Relaxed point defects in Ba2SnTiO6 (Fm-3m)

Each is one defect in a periodic cell, named by the atoms that it adds and removes. Nearby atoms may have rearranged, and its site needn't be the most stable one. Unless it was free, the lattice is the bulk crystal's, which may come from another functional.

Ba in place of one O atom (Ba13O35Sn6Ti6, charge -2), loosely relaxed in r2SCAN:
60
Lattice="8.1237 4.0619 -4.0619 4.0619 -8.1237 -4.0619 -4.0619 -4.0619 -8.1237" pbc="T T T"
Sn 8.085 -7.977 -16.059
Ba 6.011 -5.996 -14.172
Sn 4.081 -8.032 -12.153
O 4.123 -6.002 -12.18
Ti 4.042 -4.006 -12.157
O 2.067 -8.063 -12.071
O 6.126 -8.072 -12.144
O 8.088 -6.077 -12.124
O 6.076 -3.968 -11.99
O 3.931 -2.141 -11.924
Ba 1.873 -9.957 -10.147
O -0.167 -7.969 -10.127
O 4.115 -7.926 -10.13
Ba 2.035 -6.069 -10.104
Ba 6.102 -6.086 -10.115
Ba 2.063 -1.987 -10.108
O 4 -4.132 -10.047
O 8.203 -4.127 -10.045
O 0.121 -3.986 -9.98
Ba 5.925 -2.259 -9.878
O 3.925 0.067 -9.929
Ba -1.795 -5.458 -8.805
Ti 4.013 -8.115 -8.151
Sn 0.014 -8.073 -8.058
O 2.06 -8.135 -8.14
O 6.186 -4.23 -8.144
Ti 8.134 -4.096 -8.075
O 5.953 0.027 -8.054
Ti 4.055 0.088 -8.07
O 4.046 -6.153 -7.993
O 8.184 -6.094 -8.031
Sn 4.124 -4.107 -8.019
O 10.117 -4.023 -8.026
Ti 0.262 -3.836 -8.017
O 8.007 -2.237 -8.037
O 0.007 -1.979 -8.019
O 4.08 -1.984 -8.026
O 0.351 -6.048 -7.875
O 2.128 -3.999 -7.792
O -1.072 -4.094 -6.708
O 4.089 -8.385 -6.3
Ba 2.156 -1.811 -6.183
Ba 6.139 -6.128 -6.099
O 4.559 -4.066 -6.059
O 8.117 -4.11 -6.076
O 4.068 0.062 -6.065
Ba 2.134 -6.246 -6.027
Ba 6.168 -1.927 -6.04
Ba 6.134 2.01 -6.049
O 8.071 0.046 -5.861
Sn -0.237 -4.184 -4.659
O 2.434 -4.089 -4.721
O -0.192 -1.856 -4.504
Ti 4.17 -4.021 -4.178
O 4.109 -2.028 -4.074
O 2.019 -0.001 -4.05
Sn 4.078 0.002 -3.974
O 6.121 -0.044 -3.961
O 4.003 -5.868 -3.888
Ba 1.655 -2.555 -3.086

Ba in place of one O atom (Ba13O35Sn6Ti6, charge +3, atomic moments summing to 1 μB), loosely relaxed in r2SCAN:
60
Lattice="8.1237 4.0619 -4.0619 4.0619 -8.1237 -4.0619 -4.0619 -4.0619 -8.1237" pbc="T T T"
Ba 6.029 -6.057 -14.165
O 1.993 -8.179 -12.161
O 6.135 -8.165 -12.225
Sn 4.066 -8.144 -12.186
O 8.091 -6.135 -12.186
O 4.058 -6.049 -12.188
Ti 4.055 -4.066 -12.182
O 6.019 -4.024 -12.205
Sn 8.087 -4.023 -12.17
O 4.101 -2.04 -12.188
O -0.019 -8.131 -10.194
Ba 2.074 -6.153 -10.209
Ba 6.097 -6.15 -10.206
O 4.076 -4.075 -10.197
Ba 2.055 -2.025 -10.17
O 4.107 -0.008 -10.151
O 4.082 -8.146 -10.106
O 8.049 -4.069 -10.107
O 0.005 -4.056 -10.03
Ba 6.046 -2.227 -9.967
Ba 1.999 -9.953 -9.945
O 6.017 0.01 -8.17
Sn 8.085 -0.029 -8.171
O 2.065 -8.087 -8.075
Ti 4.093 -8.104 -8.094
O 4.116 -6.166 -8.118
O 8.077 -6.059 -8.111
O -0.028 -5.975 -8.125
Ba -1.936 -4.141 -8.118
O 2.24 -4.141 -8.093
Sn 4.176 -4.076 -8.119
O 6.135 -4.086 -8.109
Ti 8.01 -4.084 -8.116
Sn 11.7 -4.062 -8.129
Ti 0.526 -4.019 -8.136
O 9.843 -4.025 -8.129
O 0.019 -2.156 -8.129
O 8.036 -2.083 -8.138
O 4.067 -2.002 -8.12
Ti 4.056 -0.004 -8.134
Ba 6.087 -5.948 -6.244
O -0.028 -4.062 -6.231
O 4.117 -8.134 -6.106
Ba 2.004 -6.114 -6.09
O 8.067 -4.082 -6.129
O 4.059 -0.004 -6.138
O 8.09 -0.013 -6.063
Ba 6.036 1.968 -6.139
O 4.107 -4.08 -6.035
Ba 2.09 -1.974 -6.039
Ba 6.094 -1.987 -6.045
O 4.136 -6.096 -4.068
O 2.065 -4.134 -4.121
Ti 4.097 -4.108 -4.092
O -0.014 -2.01 -4.076
O 4.082 -2.093 -4.049
O 1.994 -0.038 -4.014
Sn 4.067 -0.008 -4.04
O 6.135 0.031 -4.024
Ba 1.998 -2.273 -2.263

Ba in place of one O atom (Ba13O35Sn6Ti6, charge +1, atomic moments summing to 0.8 μB), loosely relaxed in r2SCAN:
60
Lattice="8.1237 4.0619 -4.0619 4.0619 -8.1237 -4.0619 -4.0619 -4.0619 -8.1237" pbc="T T T"
Ba 6.141 -6.002 -13.998
O 4.396 -2.267 -12.254
Sn 4.096 -8.152 -12.183
O 6.153 -8.218 -12.182
O 2.037 -8.087 -12.198
O 8.155 -6.153 -12.165
O 4.105 -6.097 -12.163
Ti 4.088 -4.06 -12.181
O 6.131 -4.146 -12.089
Sn 8.159 -4.054 -12.139
O 0.03 -8.114 -10.181
Ba 2.102 -6.157 -10.219
Ba 6.148 -6.15 -10.167
O 4.039 -4.09 -10.174
O 4.104 -8.174 -10.132
O 8.252 -4.053 -10.076
Ba 6.054 -2.235 -10.06
O 4.002 -0.058 -10.124
Ba 2.074 -9.964 -9.971
O -0.094 -4.096 -10.013
Ba 1.961 -2.227 -9.957
O 4.123 -6.15 -8.166
O 6.172 -4.14 -8.179
Ba -2.476 -4.02 -8.2
Sn 8.11 -0.08 -8.164
Ti 4.079 -0.048 -8.157
O 6.001 0.062 -8.217
O 2.092 -8.086 -8.135
Ti 4.151 -8.138 -8.086
O 8.174 -6.084 -8.113
O -0.087 -6.005 -8.119
Ti 0.312 -4.133 -8.076
O 2.1 -4.105 -8.07
Sn 4.163 -4.084 -8.131
Ti 8.144 -3.929 -8.119
O 9.756 -2.924 -8.078
O -0.106 -2.178 -8.115
O 4.091 -2.025 -8.116
O 7.627 -2.033 -8.109
Sn 11.041 -4.418 -7.983
Ba 6.196 -5.904 -6.313
O 4.14 -8.146 -6.241
Ba 2.203 -6.081 -6.201
O -0.127 -4.103 -6.219
Ba 6.08 1.861 -6.234
O 4.127 -4.052 -6.075
O 8.188 -4.102 -6.143
O 8.137 -0.07 -6.071
O 4.087 -0.034 -6.143
Ba 2.1 -2.007 -6.037
Ba 6.088 -2.012 -6.012
O 4.272 -5.957 -4.085
Ti 4.139 -4.158 -4.082
O 2.07 -4.112 -4.148
O 0.024 -2.047 -4.099
O 2.021 -0.027 -4.066
O 4.094 -2.045 -4.041
Sn 4.097 -0.004 -4.047
O 6.177 0.03 -4.018
Ba 2.071 -2.277 -2.241

Ba in place of one O atom (Ba13O35Sn6Ti6, charge -1, atomic moments summing to 0.9 μB), loosely relaxed in r2SCAN:
60
Lattice="8.1237 4.0619 -4.0619 4.0619 -8.1237 -4.0619 -4.0619 -4.0619 -8.1237" pbc="T T T"
Sn 8.082 -7.965 -16.083
Ba 6.011 -6.008 -14.181
Sn 4.082 -8.038 -12.154
O 4.131 -6.004 -12.164
O 2.072 -8.053 -12.078
O 6.125 -8.08 -12.145
O 8.081 -6.086 -12.144
Ti 4.023 -4.027 -12.142
Sn 8.14 -4.024 -12.129
O 6.071 -3.94 -12.036
O 3.966 -2.146 -11.959
Ba 1.891 -9.957 -10.157
O -0.166 -7.972 -10.136
O 4.129 -7.934 -10.123
Ba 2.041 -6.077 -10.105
Ba 6.101 -6.085 -10.11
O 8.189 -4.142 -10.053
Ba 2.068 -1.98 -10.123
O 3.997 -4.128 -10.04
O 0.087 -3.992 -9.981
Ba 5.889 -2.272 -9.882
O 3.923 0.055 -9.939
Ba -1.766 -5.436 -8.778
O 2.063 -8.131 -8.141
Ti 4.009 -8.103 -8.141
O 6.187 -4.214 -8.144
Ti 8.138 -4.097 -8.089
O 7.989 -2.239 -8.104
O 5.931 0.009 -8.063
Ti 4.037 0.089 -8.084
O 4.057 -6.142 -7.993
O 8.177 -6.088 -8.028
Sn 4.13 -4.102 -8.014
O 10.12 -4.025 -8.046
Ti 0.319 -3.84 -8.027
O -0.009 -1.981 -8.044
O 4.069 -1.992 -8.035
O 0.361 -6.068 -7.891
O 2.144 -4.023 -7.79
O -0.953 -4.12 -6.615
O 4.077 -8.358 -6.277
Ba 2.131 -1.824 -6.175
Ba 6.131 -6.088 -6.1
O 8.132 -4.074 -6.093
O 4.539 -4.034 -6.053
O 4.055 0.056 -6.072
Ba 6.125 2.01 -6.061
Ba 2.128 -6.232 -6.03
Ba 6.165 -1.933 -6.044
O 8.072 0.025 -5.847
O 2.443 -4.076 -4.708
Sn -0.258 -4.169 -4.614
O -0.201 -1.836 -4.464
Ti 4.177 -4.014 -4.166
O 4.1 -2.02 -4.041
O 2.021 -0.029 -4
Sn 4.076 0.008 -3.987
O 6.122 -0.031 -3.957
O 4.013 -5.863 -3.902
Ba 1.616 -2.604 -3.057

Ba in place of one Sn atom (Ba13O36Sn5Ti6, charge -2), relaxed in r2SCAN:
60
Lattice="8.1237 4.0619 -4.0619 4.0619 -8.1237 -4.0619 -4.0619 -4.0619 -8.1237" pbc="T T T"
Ba 6.091 -6.08 -14.204
O 1.989 -8.073 -12.176
Sn 4.062 -8.146 -12.205
O 4.086 -6.119 -12.205
Ti 4.06 -4.148 -12.18
O 6.073 -4.135 -12.193
Sn 8.123 -4.064 -12.183
O 4.106 -2.369 -12.217
Ba 4.055 -0.012 -12.181
O 6.137 -8.12 -12.144
O 8.151 -6.116 -12.105
O -0.03 -8.056 -10.176
O 4.043 -8.15 -10.176
Ba 2.034 -6.103 -10.16
Ba 6.089 -6.102 -10.161
O 4.063 -4.104 -10.194
Ba 2.033 -10.146 -10.14
O 0.082 -4.044 -10.117
O 8.059 -4.043 -10.119
Ba 2.034 -2.038 -10.143
Ba 6.096 -2.037 -10.149
O 4.096 0.033 -9.819
O 2.052 -8.139 -8.191
Ti 4.062 -8.12 -8.203
O 4.054 -6.131 -8.174
O 0.066 -6.061 -8.102
O 8.056 -6.056 -8.104
Ti 0.081 -4.069 -8.116
O 2.053 -4.058 -8.123
Sn 4.06 -4.062 -8.123
O 6.067 -4.067 -8.123
Ti 8.037 -4.057 -8.128
O -1.696 -4.041 -8.136
O 9.814 -4.044 -8.101
O 0.083 -2.066 -8.142
O 8.039 -2.062 -8.145
O 4.068 -1.991 -8.08
O 6.071 0.019 -8.051
Sn 8.123 -0.002 -8.121
Ti 4.062 -0.004 -8.039
O 4.032 -8.13 -6.423
Ba 2.027 -6.09 -6.094
Ba 6.084 -6.088 -6.095
O 0.067 -4.08 -6.123
O 8.038 -4.083 -6.126
O 4.056 -4.015 -6.053
Ba 2.035 -2.023 -6.083
Ba 6.088 -2.024 -6.084
O 8.152 -0.08 -6.069
O 4.081 0.022 -6.066
Ba 6.09 2.019 -6.107
Ti 4.062 -3.985 -4.063
O -0.02 -2.009 -4.124
O 1.989 -0.003 -4.1
O 6.138 -0.041 -4.066
O 4.061 -5.766 -4.046
O 2.054 -4.008 -4.048
O 4.039 -2.008 -4.036
Sn 4.062 0.02 -4.039
Ba 2.034 -2.048 -2.039

Ba in place of one Sn atom (Ba13O36Sn5Ti6, charge -1, atomic moments summing to 0.9 μB), loosely relaxed in r2SCAN:
60
Lattice="8.1237 4.0619 -4.0619 4.0619 -8.1237 -4.0619 -4.0619 -4.0619 -8.1237" pbc="T T T"
Ba 6.084 -6.097 -14.228
Sn 4.062 -8.151 -12.211
O 1.983 -8.088 -12.157
O 6.144 -8.103 -12.16
O 4.078 -6.12 -12.2
Ti 4.056 -4.173 -12.211
O 6.076 -4.152 -12.201
O 8.157 -6.129 -12.136
O 4.114 -2.375 -12.096
Ba 2.039 -10.168 -10.159
O -0.043 -8.071 -10.189
O 4.058 -8.143 -10.177
Ba 2.031 -6.1 -10.158
Ba 6.092 -6.098 -10.158
O 4.06 -4.13 -10.189
O 8.073 -4.054 -10.122
O 0.098 -4.048 -10.122
Ba 2.037 -2.033 -10.15
Ba 6.099 -2.034 -10.147
O 4.138 -0.059 -9.826
Ti 4.069 -8.152 -8.232
O 2.049 -8.149 -8.222
O 4.058 -6.131 -8.189
O -1.688 -4.028 -8.162
Sn 0.001 -8.126 -8.124
O 0.058 -6.061 -8.108
O 8.044 -6.061 -8.109
Ti 0.088 -4.071 -8.114
O 2.056 -4.064 -8.114
Sn 4.061 -4.06 -8.119
O 6.066 -4.062 -8.131
Ti 8.034 -4.056 -8.129
O 9.811 -4.067 -8.083
O 0.093 -2.062 -8.136
O 8.055 -2.059 -8.13
O 4.065 -1.992 -8.068
Sn 8.122 0.002 -8.119
Ti 4.054 0.023 -8.024
O 6.076 0.029 -8.02
O 3.993 -8.018 -6.43
Ba 2.023 -6.085 -6.087
Ba 6.087 -6.092 -6.09
O 0.05 -4.065 -6.12
O 8.026 -4.079 -6.124
O 4.063 -4.009 -6.052
Ba 2.037 -2.029 -6.088
Ba 6.085 -2.03 -6.088
O 4.069 0.018 -6.07
O 8.166 -0.044 -6.052
Ba 6.076 2.041 -6.089
O 4.018 -5.766 -4.109
O -0.029 -1.991 -4.093
O 1.981 -0.02 -4.088
O 6.143 -0.04 -4.088
Ba 8.123 4.045 -4.071
O 2.046 -3.978 -4.042
Ti 4.067 -3.968 -4.038
O 4.044 -2.01 -4.044
Sn 4.063 0.022 -4.036
Ba 2.048 -2.031 -2.019

Ti in place of one O atom (Ba12O35Sn6Ti7, charge +2, atomic moments summing to 1.7 μB), loosely relaxed in r2SCAN:
60
Lattice="8.1237 4.0619 -4.0619 4.0619 -8.1237 -4.0619 -4.0619 -4.0619 -8.1237" pbc="T T T"
Ba 6.104 -6.076 -14.238
O 1.987 -8.105 -12.199
Sn 4.075 -8.086 -12.188
O 6.129 -8.109 -12.151
O 4.141 -5.991 -12.195
Ti 4.057 -4.039 -12.172
O 8.075 -6.109 -12.148
O 6.125 -3.748 -12.101
O 4.253 -2.091 -12.095
O -0.077 -8.155 -10.262
Ba 2.043 -6.1 -10.204
O -0.002 -3.96 -10.156
Ba 2.138 -1.965 -10.175
Ba 2.006 -10.144 -10.145
O 4.045 -8.086 -10.148
Ba 6.097 -6.057 -10.13
O 4.033 -4.086 -10.126
O 8.152 -4.007 -10.077
O 4.047 0.017 -9.983
Ba 5.967 -2.225 -9.501
O 0.005 -6.057 -8.41
Ti 0.17 -3.919 -8.262
Sn 0.018 -8.133 -8.15
O 2.043 -8.118 -8.202
Ti 4.027 -8.068 -8.162
O 4.009 -6.154 -8.114
O 8.19 -6.011 -8.126
Sn 4.033 -4.112 -8.051
Ti 8.241 -4.113 -8.084
O 10.194 -4.063 -8.107
O -0.048 -2.062 -8.108
O 8.14 -2.072 -8.057
Sn 8.061 -0.02 -8.091
Ti 4.005 0.063 -8.101
O 6.142 -4.166 -7.99
O 1.983 -4.087 -8.014
O 3.966 -2.014 -7.996
O 6.032 -0.004 -8.03
Ti -1.795 -5.617 -7.861
O -0.586 -4.35 -6.523
O 3.97 -8.167 -6.268
Ba 1.985 -6.114 -6.083
Ba 6.094 -6.061 -6.137
O 8.181 -4.071 -6.122
Ba 2.053 -1.954 -6.094
O 4.059 0.051 -6.108
Ba 6.112 2.059 -6.116
O 4.062 -4.056 -6.025
Ba 6.087 -2.018 -6.001
O 8.17 0.048 -6.01
O 1.96 -4.046 -4.239
O -0.057 -2.041 -4.213
Sn 4.182 -8.028 -4.114
O 3.97 -5.953 -4.119
Ti 4.098 -4.079 -4.095
O 4.083 -2.026 -4.079
O 1.972 0.047 -4.096
Sn 4.078 0.045 -4.087
O 6.194 0.07 -4.05
Ba 1.983 -2.087 -2.462

Ti in place of one O atom (Ba12O35Sn6Ti7, charge +4), loosely relaxed in r2SCAN:
60
Lattice="8.1237 4.0619 -4.0619 4.0619 -8.1237 -4.0619 -4.0619 -4.0619 -8.1237" pbc="T T T"
Ba 6.097 -6.06 -14.23
O 6.182 -8.097 -12.257
O 1.989 -8.133 -12.198
Sn 4.102 -8.092 -12.2
O 8.171 -6.167 -12.212
O 4.034 -6.034 -12.192
Ti 4.125 -4.151 -12.158
Sn 8.072 -4.085 -12.202
O 6.053 -4.19 -12.132
O 4.555 -2.032 -12.042
O -0.078 -8.093 -10.238
O 4.072 -8.089 -10.15
Ba 2.033 -6.108 -10.195
Ba 2.209 -1.967 -10.21
O 4.302 -0.068 -10.164
Ba 2.003 -10.063 -10.131
Ba 6.113 -6.115 -10.134
O 4.039 -4.095 -10.136
O 0.006 -3.974 -10.128
O 8.125 -4.021 -10.102
Ba 6.052 -2.358 -9.495
O -0.434 -5.935 -8.354
Ti 0.245 -3.844 -8.305
Ti 4.038 -8.077 -8.167
O 1.983 -8.012 -8.19
O 4.029 -6.161 -8.11
O 8.166 -6.027 -8.126
Ti 8.221 -4.142 -8.052
O 10.163 -4.112 -8.117
O 8.172 -2.073 -8.073
O 0.037 -2.047 -8.135
Ti 4.069 0.04 -8.114
Sn 8.065 -0.003 -8.051
O 1.97 -4.15 -8.021
O 6.146 -4.194 -7.968
Sn 4.036 -4.134 -8.048
O 3.979 -2.05 -8.044
O 6.05 -0.071 -8.046
Ti -1.962 -5.222 -7.62
O -0.669 -4.209 -6.563
O 3.964 -8.145 -6.239
O 4.061 0.024 -6.155
Ba 1.952 -6.103 -6.08
Ba 6.093 -6.065 -6.134
O 8.177 -4.083 -6.135
Ba 2.069 -1.944 -6.085
Ba 6.083 2.046 -6.134
O 4.05 -4.058 -6.019
Ba 6.099 -2.011 -6.007
O 8.152 0.071 -5.983
Sn 4.03 -7.928 -4.178
O 1.951 -4 -4.225
O -0.099 -2.003 -4.174
O 3.954 -5.936 -4.097
Ti 4.112 -4.025 -4.098
O 4.1 -2.027 -4.081
O 1.987 0.019 -4.068
Sn 4.109 0.041 -4.097
O 6.2 0.11 -4.045
Ba 1.984 -2.088 -2.37

Ti in place of one O atom (Ba12O35Sn6Ti7, charge +6), loosely relaxed in r2SCAN:
60
Lattice="8.1237 4.0619 -4.0619 4.0619 -8.1237 -4.0619 -4.0619 -4.0619 -8.1237" pbc="T T T"
Ba 6.137 -6.067 -14.253
O 6.154 -8.111 -12.271
O 8.158 -6.16 -12.343
O 4.533 -2.068 -12.335
O 1.938 -8.06 -12.153
Sn 4.061 -8.099 -12.231
O 4.083 -6 -12.199
Ti 3.99 -4.143 -12.165
Sn 8.291 -4.225 -11.998
O 6.12 -3.998 -11.829
Ba 2.048 -10.116 -10.167
O 4.052 -8.066 -10.178
Ba 1.971 -6.095 -10.208
Ba 6.085 -6.074 -10.175
O 3.983 -4.012 -10.241
Ba 2.095 -1.951 -10.175
O 4.224 -0.039 -10.209
O 8.257 -4.219 -10.007
O -0.485 -7.559 -9.774
Ba 6.076 -2.029 -9.793
Ti -1.629 -6.456 -8.544
O -1.741 -4.375 -8.513
Ti 4.004 -7.972 -8.256
O 2.109 -8.071 -8.231
O 4.019 -6.095 -8.193
O 1.893 -4.104 -8.225
Sn 4.043 -4.054 -8.192
O -0.051 -2.119 -8.201
Ti 4.072 0.019 -8.211
O 6.149 -4.089 -8.122
Ti 8.188 -4.068 -8.076
O 10.207 -4.113 -8.097
O 8.194 -2.098 -8.131
O 4.029 -1.997 -8.111
O 6.083 -0.005 -8.093
Sn 8.138 -0.013 -8.079
O 8.188 -6.108 -7.945
Ti 0.075 -3.955 -7.85
O -0.04 -6.08 -7.718
O 4.095 0.096 -6.304
O 4.082 -8.049 -6.215
Ba 6.104 -6.044 -6.173
Ba 2.058 -1.934 -6.232
O 4.058 -4.052 -6.097
O -0.033 -3.965 -6.083
O 8.121 -4.035 -6.14
Ba 6.133 -2.041 -6.131
Ba 6.23 2.033 -6.108
Ba 2.073 -6.126 -6.034
O 8.258 0.038 -6.016
Ti 4.071 -4.068 -4.278
Sn 4.118 0.083 -4.346
O -0.076 -1.957 -4.21
O 2.039 0.148 -4.224
O 2.123 -4.048 -4.15
O 4.109 -1.935 -4.116
O 6.17 0.087 -4.082
O 4.148 -5.987 -4.042
Ba 1.861 -1.805 -2.803
Sn 0.08 0.014 -0.076

Ti in place of one O atom (Ba12O35Sn6Ti7, charge -2), loosely relaxed in r2SCAN:
60
Lattice="8.1237 4.0619 -4.0619 4.0619 -8.1237 -4.0619 -4.0619 -4.0619 -8.1237" pbc="T T T"
Ba 6.091 -6.089 -14.24
O 1.977 -8.113 -12.184
Sn 4.061 -8.058 -12.2
O 4.035 -6.052 -12.213
O 8.131 -6.11 -12.183
Ti 4.038 -4.064 -12.203
O 6.02 -4.083 -12.172
Sn 8.084 -4.063 -12.19
O 3.958 -2.202 -12.196
O 6.122 -8.045 -12.136
O 0.069 -4.002 -10.288
O -0.038 -8.111 -10.209
Ba 2 -6.085 -10.172
Ba 6.084 -6.122 -10.166
O 3.982 -4.155 -10.183
Ba 2.05 -1.999 -10.202
Ba 2.008 -10.066 -10.149
O 4.027 -8.105 -10.128
O 8.106 -4.06 -10.117
O 3.957 -0.005 -9.998
Ba 5.84 -2.354 -9.849
Ti 0.16 -3.835 -8.361
O 2.042 -8.096 -8.175
O -0.06 -6.086 -8.184
O 8.158 -6.045 -8.172
O 0.077 -1.909 -8.201
Ti 4.037 -8.117 -8.13
O 4.109 -6.171 -8.116
Sn -3.96 -4.064 -8.134
Sn 4.062 -4.13 -8.071
Ti 8.148 -4.082 -8.115
O 10.186 -4.066 -8.135
O 8.107 -2.08 -8.139
Ti 4.039 0.001 -8.136
O 6.022 -0.031 -8.12
Sn 8.085 -0.007 -8.134
O 2.094 -4.162 -8.044
O 6.16 -4.161 -8.035
O 3.98 -2.019 -8.043
Ti -1.373 -4.728 -7.467
O 3.97 -8.132 -6.235
O 8.159 -4.022 -6.153
Ba 1.981 -6.112 -6.087
Ba 6.088 -6.098 -6.099
O -0.055 -4.01 -6.111
Ba 2 -2.027 -6.114
Ba 6.084 -2.033 -6.077
O 4.037 0.015 -6.147
O 8.129 -0.018 -6.089
Ba 6.089 2.041 -6.111
O 4.104 -4.085 -6.028
O 6.12 -0.062 -4.152
O 3.967 -5.965 -4.064
Ti 4.037 -4.069 -4.082
O 2.043 -4.021 -4.099
O 4.029 -2.073 -4.096
O -0.041 -1.989 -4.084
O 1.976 -0.016 -4.089
Sn 4.059 0 -4.141
Ba 2.012 -2.048 -2.132

Ti in place of one O atom (Ba12O35Sn6Ti7, charge -4), loosely relaxed in r2SCAN:
60
Lattice="8.1237 4.0619 -4.0619 4.0619 -8.1237 -4.0619 -4.0619 -4.0619 -8.1237" pbc="T T T"
Ba 6.099 -6.072 -14.225
O 3.997 -6.054 -12.308
O 3.911 -2.208 -12.277
O 1.991 -8.114 -12.208
Sn 4.07 -8.039 -12.205
Ti 4.009 -4.076 -12.236
O 6.007 -4.067 -12.157
Sn 8.08 -4.041 -12.174
O 6.085 -7.893 -12.091
O 8.125 -6.053 -12.14
O 3.796 -4.183 -10.405
O 0.082 -3.993 -10.295
O -0.033 -8.114 -10.183
Ba 1.99 -6.096 -10.193
Ba 2.085 -1.983 -10.221
Ba 1.998 -10.075 -10.147
O 4.022 -8.091 -10.132
Ba 6.069 -6.078 -10.132
O 8.164 -4.021 -10.117
O 3.93 0.104 -9.998
Ba 5.817 -2.432 -9.746
Ti 0.167 -3.799 -8.389
O 2.046 -8.12 -8.173
O -0.071 -6.076 -8.238
O 8.344 -6.077 -8.185
O 0.091 -1.895 -8.176
Sn 8.079 -0.022 -8.151
Ti 4.024 -8.115 -8.126
O 4.04 -6.239 -8.091
Sn -3.902 -4.095 -8.103
Sn 4.017 -4.13 -8.05
Ti 8.233 -4.093 -8.107
O 10.275 -4.058 -8.136
O 8.132 -2.089 -8.144
O 6.008 -0.052 -8.135
Ti 4.003 0.045 -8.126
O 6.478 -4.358 -7.98
O 2.024 -4.265 -7.966
O 3.741 -1.77 -8.049
Ti -1.38 -4.82 -7.387
O 4.021 -8.156 -6.221
Ba 2.011 -6.133 -6.058
Ba 6.069 -6.109 -6.085
O -0.062 -3.983 -6.121
O 8.274 -4.038 -6.137
Ba 6.058 -2.068 -6.116
Ba 1.989 -2.002 -6.089
O 8.115 -0.038 -6.139
O 4.007 0.074 -6.146
Ba 6.107 2.026 -6.128
O 4.003 -4.099 -5.937
O 6.092 -0.139 -4.277
Sn 4.075 0.009 -4.154
Ti 4.026 -4.073 -4.067
O 2.038 -4.031 -4.058
O 4.017 -2.068 -4.083
O -0.033 -2.008 -4.103
O 1.996 0.01 -4.09
O 4.021 -5.981 -4.045
Ba 1.994 -2.045 -2.125

Ti in place of one O atom (Ba12O35Sn6Ti7, charge +3, atomic moments summing to 0.9 μB), loosely relaxed in r2SCAN:
60
Lattice="8.1237 4.0619 -4.0619 4.0619 -8.1237 -4.0619 -4.0619 -4.0619 -8.1237" pbc="T T T"
Ba 6.112 -6.087 -14.23
O 1.996 -8.11 -12.196
Sn 4.086 -8.092 -12.184
O 6.143 -8.114 -12.161
O 8.077 -6.106 -12.15
O 4.153 -5.992 -12.181
Ti 4.039 -4.062 -12.131
O 6.129 -3.704 -12.07
O 4.282 -2.089 -12.052
O -0.075 -8.159 -10.257
Ba 2.047 -6.12 -10.203
O 0.014 -3.947 -10.176
Ba 2.151 -1.945 -10.185
Ba 2.019 -10.147 -10.142
O 4.052 -8.095 -10.147
Ba 6.103 -6.062 -10.127
O 4.023 -4.095 -10.116
O 8.153 -3.994 -10.073
O 4.076 0.019 -10.001
Ba 5.965 -2.227 -9.484
O -0.061 -6.026 -8.478
Ti 0.205 -3.909 -8.337
O 2.036 -8.1 -8.2
Ti 4.03 -8.067 -8.16
Sn 0.013 -8.124 -8.146
O 4.012 -6.156 -8.109
O 8.191 -6.009 -8.129
Ti 8.236 -4.119 -8.083
O 10.193 -4.062 -8.104
O -0.02 -2.079 -8.112
O 8.146 -2.052 -8.068
Ti 4.007 0.073 -8.106
O 6.143 -4.174 -7.978
O 1.967 -4.105 -7.991
Sn 4.029 -4.12 -8.038
O 3.969 -2.026 -7.994
O 6.055 0.002 -8.043
Sn 8.077 -0.012 -7.985
Ti -1.843 -5.634 -7.873
O -0.829 -4.393 -6.773
O 3.966 -8.176 -6.27
Ba 1.997 -6.119 -6.058
Ba 6.092 -6.063 -6.133
O 8.181 -4.068 -6.119
Ba 2.056 -1.953 -6.092
O 4.075 0.046 -6.124
Ba 6.098 2.072 -6.106
O 4.057 -4.063 -6.016
Ba 6.09 -2.03 -5.997
O 8.188 0.068 -5.96
O 1.961 -4.03 -4.216
O -0.05 -2.047 -4.201
Sn 4.166 -8.03 -4.124
O 3.982 -5.963 -4.111
Ti 4.114 -4.082 -4.085
O 4.092 -2.025 -4.08
O 1.985 0.047 -4.094
Sn 4.089 0.049 -4.107
O 6.199 0.073 -4.044
Ba 2.017 -2.065 -2.444

Ti in place of one O atom (Ba12O35Sn6Ti7, charge +1, atomic moments summing to 2.5 μB), loosely relaxed in r2SCAN:
60
Lattice="8.1237 4.0619 -4.0619 4.0619 -8.1237 -4.0619 -4.0619 -4.0619 -8.1237" pbc="T T T"
Ba 6.089 -6.058 -14.213
Sn 0.08 -12.081 -12.189
O 1.98 -8.103 -12.206
Sn 4.059 -8.113 -12.185
O 8.075 -6.103 -12.155
O 4.098 -6.038 -12.195
Ti 4.025 -4.065 -12.185
O 6.071 -3.864 -12.17
O 3.995 -2.168 -12.173
O 6.118 -8.146 -12.135
O -0.039 -8.086 -10.226
Ba 2.021 -6.089 -10.17
O 4.085 -4.06 -10.168
Ba 2.096 -2.002 -10.157
Ba 2.021 -10.129 -10.122
O 4.03 -8.114 -10.145
Ba 6.088 -6.073 -10.146
O -0.04 -4.045 -10.107
O 8.138 -4.038 -10.076
O 3.994 0.036 -9.983
Ba 6.094 -2.105 -9.661
O 2.05 -8.114 -8.189
O 4.049 -6.131 -8.154
Sn 0.014 -8.12 -8.123
Ti 4.024 -8.069 -8.143
O -0.029 -6.051 -8.131
O 8.178 -6.021 -8.1
Ti -2.072 -5.788 -8.117
O 2.01 -4.082 -8.11
Sn 4.068 -4.081 -8.1
Ti 8.215 -4.088 -8.09
Ti 0.114 -3.995 -8.141
O 10.173 -4.037 -8.104
O -0.11 -2.095 -8.129
O 8.151 -2.076 -8.072
O 4.049 -1.999 -8.05
O 6.034 0.024 -8.074
Ti 4.022 0.054 -8.102
O 6.162 -4.094 -8.048
O 3.967 -8.094 -6.263
O -0.097 -4.075 -6.164
Ba 2.012 -6.085 -6.088
Ba 6.097 -6.077 -6.14
O 8.165 -4.075 -6.125
Ba 2.035 -1.995 -6.134
O 8.149 0.016 -6.058
O 4.063 0.053 -6.114
Ba 6.123 2.055 -6.095
O 4.071 -4.072 -6.05
Ba 6.094 -2.012 -6.047
O 2.046 -4.034 -4.153
O 4 -5.951 -4.068
Sn -0.021 -4.052 -4.079
Ti 4.104 -4.072 -4.101
O -0.028 -1.978 -4.13
O 4.073 -2.039 -4.119
O 1.987 0.047 -4.106
Sn 4.075 0.039 -4.074
O 6.146 -0.019 -4.041
Ba 2.036 -2.075 -2.523
